Relaxed surfaces of Ni3Au5Ca8 (Cmm2)

Miller indices refer to the conventional cell with roughly a = 8.7 Å, b = 8.2 Å, c = 10.8 Å. A slab's termination, or an adsorbate's site, needn't be the most stable one. Unless it was free, the lattice is the bulk crystal's, which may come from another functional.

A (001) slab with OH added as an adsorbate (Au5Ca8HNi3O), relaxed in RPBE with the first 8 atoms held:
18
Lattice="6.1109 0 0 -0.4258 6.0961 0 0 0 23.6393" pbc="T T F"
Ca 0 0 6.373
Ca 2.843 3.048 6.388
Au 3.055 0 7.084
Au -0.213 3.048 7.084
Ni 1.417 1.52 8.511
Ni 4.268 4.577 8.511
Ca 4.496 1.506 9.347
Ca 1.189 4.59 9.347
Ca 1.451 1.556 11.752
Ca 4.234 4.54 11.752
Au 4.528 1.476 12.445
Au 1.166 4.612 12.495
Ni 6.077 0.032 13.832
Au 2.938 2.959 14.243
Ca -0.08 3.321 15.076
Ca 2.366 5.944 15.076
O 0.977 4.788 16.477
H 0.514 5.22 17.212

A (001) slab with OH added as an adsorbate (Au5Ca8HNi3O), relaxed in RPBE with the first 8 atoms held:
18
Lattice="6.1109 0 0 -0.4258 6.0961 0 0 0 23.6393" pbc="T T F"
Ca 3.055 0 6.322
Ca -0.213 3.048 6.322
Au 2.843 3.048 6.861
Ni 0 0 7.199
Au 4.552 1.454 8.656
Au 1.134 4.642 8.656
Ca 1.45 1.555 9.447
Ca 4.235 4.541 9.447
Ca 4.494 1.505 11.822
Ca 1.193 4.583 11.821
Ni 4.254 4.552 12.532
Ni 1.429 1.528 12.669
Au 5.808 3.129 13.996
Au 2.721 6.008 13.989
Ca 0.207 0.212 15.04
Ca 2.647 2.827 15.037
O 1.419 1.526 16.49
H 1.168 1.762 17.396
